Relaxed crystal structures

Fe4Sn2B (I4/mcm), relaxed in r2SCAN:
{"group": "I4/mcm", "cell": {"a": 9.855, "c": 4.132}, "sites": [["Fe", "16k", 0.0699, 0.1809, 0], ["B", "4a", 0, 0, 0.25], ["Sn", "8h", 0.1467, 0.6467, 0]]}

Fe4BeAs2 (I4/mcm), relaxed in r2SCAN:
{"group": "I4/mcm", "cell": {"a": 9.135, "c": 4.262}, "sites": [["Fe", "16k", 0.0843, 0.2051, 0], ["Be", "4a", 0, 0, 0.25], ["As", "8h", 0.1467, 0.6467, 0]]}

Fe2Co2BeAs2 (I4/m), relaxed in r2SCAN:
{"group": "I4/m", "cell": {"a": 9.006, "c": 4.259}, "sites": [["Fe", "8h", 0.0846, 0.205, 0], ["Co", "8h", 0.2063, 0.0796, 0.5], ["Be", "4e", 0, 0, 0.253], ["As", "8h", 0.1494, 0.6509, 0]]}

Fe4SiAs2 (I4/mcm), relaxed in r2SCAN:
{"group": "I4/mcm", "cell": {"a": 9.129, "c": 4.491}, "sites": [["Fe", "16k", 0.0852, 0.215, 0], ["Si", "4a", 0, 0, 0.25], ["As", "8h", 0.147, 0.647, 0]]}

Fe4BeSbAs (P4/mbm), relaxed in r2SCAN:
{"group": "P4/mbm", "cell": {"a": 9.455, "c": 4.241}, "sites": [["Fe", "8i", 0.0623, 0.2062, 0], ["Fe", "8j", 0.1877, 0.1001, 0.5], ["Be", "4e", 0, 0, 0.2479], ["As", "4g", 0.1725, 0.6725, 0], ["Sb", "4h", 0.3838, 0.8838, 0.5]]}

Fe8BeBAs4 (I422), relaxed in r2SCAN:
{"group": "I422", "cell": {"a": 9.095, "c": 4.214}, "sites": [["Fe", "16k", 0.0831, 0.2011, 0.2435], ["B", "2a", 0, 0, 0], ["Be", "2b", 0, 0, 0.5], ["As", "8j", 0.1463, 0.6463, 0.25]]}
